Relaxed surfaces of BiSe3Ba4 (Pm-3m)

Miller indices refer to the conventional cell with roughly a = 6.7 Å. A slab's termination, or an adsorbate's site, needn't be the most stable one. Unless it was free, the lattice is the bulk crystal's, which may come from another functional.

A (100) slab (8 Ba, 2 Bi and 6 Se atoms, net moment 1.4 μB), relaxed in RPBE with the first 8 atoms held:
16
Lattice="6.8995 0 0 0 6.8995 0 0 0 26.1493" pbc="T T F"
Ba 0 0 11.35
Se 3.45 0 11.35
Se 0 3.45 11.35
Ba 3.45 3.45 11.35
Bi 0 0 14.8
Ba 3.45 0 14.8
Ba 0 3.45 14.8
Se 3.45 3.45 14.8
Bi 0 0 7.428
Ba 3.45 0 8.091
Ba 0 3.45 8.091
Se 3.45 3.45 8.095
Ba 3.45 3.45 18.022
Se 3.45 0 18.16
Se 0 3.45 18.16
Ba 0 0 18.336

A (100) slab with H added as an adsorbate (8 Ba, 2 Bi, 1 H and 6 Se atoms), relaxed in RPBE with the first 12 atoms held:
17
Lattice="6.8995 0 0 0 6.8995 0 0 0 26.1493" pbc="T T F"
Ba 0 0 6.564
Se 3.45 0 6.739
Se 0 3.45 6.739
Ba 3.45 3.45 6.877
Bi 0 0 10.1
Ba 3.45 0 10.1
Ba 0 3.45 10.1
Se 3.45 3.45 10.1
Ba 0 0 13.55
Se 3.45 0 13.55
Se 0 3.45 13.55
Ba 3.45 3.45 13.55
H 0.562 0.562 16.23
Se 3.483 3.483 16.783
Ba 3.442 0.004 16.851
Ba 0.004 3.442 16.851
Bi 0.036 0.036 17.955

A (100) slab with H added as an adsorbate (8 Ba, 2 Bi, 1 H and 6 Se atoms), relaxed in RPBE with the first 12 atoms held:
17
Lattice="6.8995 0 0 0 6.8995 0 0 0 26.1493" pbc="T T F"
Ba 0 0 6.564
Se 3.45 0 6.739
Se 0 3.45 6.739
Ba 3.45 3.45 6.877
Bi 0 0 10.1
Ba 3.45 0 10.1
Ba 0 3.45 10.1
Se 3.45 3.45 10.1
Ba 0 0 13.55
Se 3.45 0 13.55
Se 0 3.45 13.55
Ba 3.45 3.45 13.55
Ba 3.582 0.004 16.823
Se 3.438 3.438 16.792
Ba 0.004 3.582 16.823
Bi 0.16 0.16 17.482
H 5.921 5.921 18.367

A (100) slab with OH added as an adsorbate (8 Ba, 2 Bi, 1 H, 1 O and 6 Se atoms), relaxed in RPBE with the first 12 atoms held:
18
Lattice="6.8995 0 0 0 6.8995 0 0 0 26.1493" pbc="T T F"
Ba 0 0 6.564
Se 3.45 0 6.739
Se 0 3.45 6.739
Ba 3.45 3.45 6.877
Bi 0 0 10.1
Ba 3.45 0 10.1
Ba 0 3.45 10.1
Se 3.45 3.45 10.1
Ba 0 0 13.55
Se 3.45 0 13.55
Se 0 3.45 13.55
Ba 3.45 3.45 13.55
Ba 3.158 0.077 16.845
Ba 0.077 3.158 16.845
Se 3.68 3.68 16.793
Bi 6.518 6.518 17.558
O 1.178 1.178 18.351
H 1.138 1.138 19.32

A (100) slab (8 Ba, 2 Bi and 6 Se atoms, net moment 1.2 μB), relaxed in RPBE with the first 12 atoms held:
16
Lattice="6.8995 0 0 0 6.8995 0 0 0 26.1493" pbc="T T F"
Ba 0 0 6.564
Se 3.45 0 6.739
Se 0 3.45 6.739
Ba 3.45 3.45 6.877
Bi 0 0 10.1
Ba 3.45 0 10.1
Ba 0 3.45 10.1
Se 3.45 3.45 10.1
Ba 0 0 13.55
Se 3.45 0 13.55
Se 0 3.45 13.55
Ba 3.45 3.45 13.55
Se 3.445 3.445 16.807
Ba 6.894 3.44 16.818
Ba 3.44 6.894 16.818
Bi 6.887 6.887 17.44
